Relaxed structures: Fr4HfTe4

Films of Fr4HfTe4 with (110) faces were cut to different thicknesses. Each has the bulk's composition, and bare surfaces. Indices refer to the conventional cell of the ordered crystal (I-42m). The in-plane lattice was held at the bulk's, and all atoms relaxed.

Fr4HfTe4 (I-42m), relaxed in PBEsol (VASP):
{"group": "I-42m", "cell": {"a": 7.734, "c": 15.359}, "sites": [["Fr", "8i", 0.1981, 0.1981, 0.642], ["Hf", "2a", 0, 0, 0], ["Te", "8i", 0.2007, 0.2007, 0.896]]}

The (110) surface of Fr4HfTe4 (I-42m), 5.5 Å film, relaxed in r2SCAN (VASP):
9
Lattice="9.598 0.0048 0 -3.1305 9.0731 0 0 0 17.3885" pbc="T T F"
Fr -1.163 7.671 6.349
Te 1.952 5.452 6.553
Te 3.063 1.702 8.694
Fr -0.567 3.343 8.694
Hf 3.318 4.479 8.694
Te 5.86 5.627 8.694
Fr 3.123 8.521 8.694
Te 1.952 5.452 10.835
Fr -1.163 7.671 11.04

The (110) surface of Fr4HfTe4 (I-42m), 5.5 Å film, relaxed in PBEsol (VASP):
9
Lattice="9.4262 -0.0015 0 -3.0804 8.9087 0 0 0 17.3885" pbc="T T F"
Fr -1.15 7.534 6.399
Te 1.902 5.359 6.565
Te 2.99 1.631 8.694
Fr -0.54 3.297 8.694
Hf 3.261 4.391 8.694
Te 5.781 5.548 8.694
Fr 3.053 8.341 8.694
Te 1.902 5.359 10.824
Fr -1.15 7.534 10.989

The (110) surface of Fr4HfTe4 (I-42m), 10.9 Å film, relaxed in r2SCAN (VASP):
18
Lattice="9.598 0.0048 0 -3.1305 9.0731 0 0 0 22.857" pbc="T T F"
Fr -1.22 7.712 6.326
Te 1.843 5.53 6.507
Hf 3.279 4.506 8.534
Te 3.187 1.759 8.555
Te 5.846 5.491 8.555
Fr -0.548 3.196 8.819
Fr 3.268 8.552 8.819
Te 2.014 5.408 10.832
Fr -1.296 7.766 10.892
Te 8.378 0.874 12.025
Fr 5.069 3.232 11.965
Fr 0.034 4.013 14.038
Fr 2.686 7.735 14.038
Te 2.613 0.952 14.302
Te 6.421 6.298 14.302
Hf -3.085 9.041 14.323
Te 8.207 0.996 16.35
Fr 5.144 3.178 16.531

The (110) surface of Fr4HfTe4 (I-42m), 10.9 Å film, relaxed in PBEsol (VASP):
18
Lattice="9.4262 -0.0015 0 -3.0804 8.9087 0 0 0 22.857" pbc="T T F"
Fr -1.199 7.568 6.442
Te 1.801 5.431 6.561
Te 3.12 1.688 8.615
Hf 3.22 4.42 8.589
Te 5.77 5.407 8.615
Fr -0.523 3.152 8.865
Fr 3.196 8.372 8.865
Te 1.953 5.322 10.867
Fr -1.29 7.633 10.931
Fr 4.963 3.178 11.926
Te 8.207 0.867 11.99
Fr 0.023 3.918 13.992
Fr 2.65 7.605 13.992
Te 2.597 0.953 14.242
Te 6.293 6.141 14.242
Hf -3.034 8.875 14.268
Te 8.054 0.976 16.296
Fr 5.055 3.113 16.415

The (110) surface of Fr4HfTe4 (I-42m), 16.4 Å film, relaxed in r2SCAN (VASP):
27
Lattice="9.598 0.0048 0 -3.1305 9.0731 0 0 0 28.3255" pbc="T T F"
Fr -1.277 7.753 6.217
Te 1.777 5.577 6.501
Te 3.158 1.779 8.476
Hf 3.252 4.526 8.49
Te 5.818 5.512 8.476
Fr -0.57 3.23 8.795
Fr 3.228 8.561 8.795
Te 2.029 5.398 10.817
Fr -1.264 7.743 10.754
Fr 5.071 3.23 11.912
Te 8.339 0.902 11.968
Te 2.647 0.823 14.163
Fr 0.219 4.015 14.163
Te 6.554 6.307 14.163
Fr 2.744 7.559 14.163
Hf -3.069 9.029 14.163
Te 8.339 0.902 16.357
Fr 5.071 3.23 16.414
Te 2.029 5.398 17.508
Fr -1.264 7.743 17.571
Fr -0.57 3.23 19.531
Fr 3.228 8.561 19.531
Te 3.158 1.779 19.85
Hf 3.252 4.526 19.835
Te 5.818 5.512 19.85
Te 1.777 5.577 21.825
Fr -1.277 7.753 22.109

The (110) surface of Fr4HfTe4 (I-42m), 16.4 Å film, relaxed in PBEsol (VASP):
27
Lattice="9.4262 -0.0015 0 -3.0804 8.9087 0 0 0 28.3255" pbc="T T F"
Fr -1.227 7.588 6.399
Te 1.77 5.453 6.579
Te 3.105 1.699 8.599
Hf 3.205 4.43 8.593
Te 5.754 5.418 8.599
Fr -0.537 3.185 8.877
Fr 3.16 8.374 8.877
Te 1.962 5.316 10.887
Fr -1.266 7.616 10.86
Fr 4.96 3.181 11.939
Te 8.151 0.907 11.978
Te 2.607 0.841 14.163
Fr 0.187 3.942 14.163
Te 6.403 6.168 14.163
Fr 2.681 7.442 14.163
Hf -3.045 8.883 14.163
Te 8.151 0.907 16.348
Fr 4.96 3.181 16.387
Te 1.962 5.316 17.439
Fr -1.266 7.616 17.466
Fr -0.537 3.185 19.448
Fr 3.16 8.374 19.448
Te 3.105 1.699 19.727
Hf 3.205 4.43 19.733
Te 5.754 5.418 19.727
Te 1.77 5.453 21.746
Fr -1.227 7.588 21.927

The (110) surface of Fr4HfTe4 (I-42m), 21.9 Å film, relaxed in r2SCAN (VASP):
36
Lattice="9.598 0.0048 0 -3.1305 9.0731 0 0 0 33.794" pbc="T T F"
Fr -1.321 7.784 6.143
Te 1.73 5.61 6.454
Te 3.125 1.803 8.405
Hf 3.218 4.55 8.429
Te 5.784 5.535 8.405
Fr -0.601 3.254 8.756
Fr 3.196 8.583 8.756
Fr -1.284 7.758 10.682
Te 2.007 5.413 10.767
Fr 5.051 3.244 11.83
Te 8.319 0.916 11.937
Te 2.653 0.821 14.087
Fr 0.215 4.008 14.121
Te 6.558 6.303 14.087
Fr 2.749 7.565 14.121
Hf -3.064 9.025 14.112
Te 8.378 0.874 16.334
Fr 5.129 3.189 16.284
Te 2.013 5.408 17.46
Fr -1.235 7.723 17.51
Te 3.325 1.764 19.707
Fr -0.485 3.026 19.673
Hf 3.301 4.491 19.682
Te 5.886 5.36 19.707
Fr 3.449 8.547 19.673
Te 1.954 5.45 21.857
Fr -1.313 7.778 21.964
Te 8.372 0.878 23.027
Fr 5.08 3.224 23.112
Fr -0.038 4.044 25.038
Fr 2.633 7.793 25.038
Hf 9.582 0.016 25.365
Te 2.55 0.996 25.389
Te 6.359 6.342 25.389
Te 8.094 1.076 27.34
Fr 5.044 3.25 27.651

The (110) surface of Fr4HfTe4 (I-42m), 21.9 Å film, relaxed in PBEsol (VASP):
36
Lattice="9.4262 -0.0015 0 -3.0804 8.9087 0 0 0 33.794" pbc="T T F"
Fr -1.237 7.595 6.389
Te 1.76 5.46 6.577
Te 3.095 1.706 8.596
Hf 3.195 4.438 8.589
Te 5.744 5.425 8.596
Fr -0.547 3.192 8.881
Fr 3.15 8.381 8.881
Te 1.952 5.324 10.884
Fr -1.279 7.625 10.858
Fr 4.95 3.188 11.923
Te 8.137 0.917 11.989
Te 2.601 0.844 14.156
Fr 0.171 3.942 14.158
Te 6.397 6.173 14.156
Fr 2.676 7.458 14.158
Hf -3.052 8.888 14.17
Fr 4.984 3.163 16.317
Te 8.162 0.899 16.369
Te 1.909 5.354 17.425
Fr -1.269 7.618 17.477
Te 3.224 1.72 19.638
Fr -0.497 3.004 19.636
Hf 3.201 4.433 19.624
Te 5.774 5.298 19.638
Fr 3.344 8.395 19.636
Te 1.883 5.372 21.805
Fr -1.304 7.643 21.871
Te 8.205 0.869 22.91
Fr 4.974 3.17 22.936
Fr -0.023 3.928 24.913
Fr 2.626 7.646 24.913
Te 2.571 0.971 25.198
Te 6.268 6.16 25.198
Hf -3.058 8.893 25.205
Te 8.013 1.005 27.217
Fr 5.017 3.14 27.405
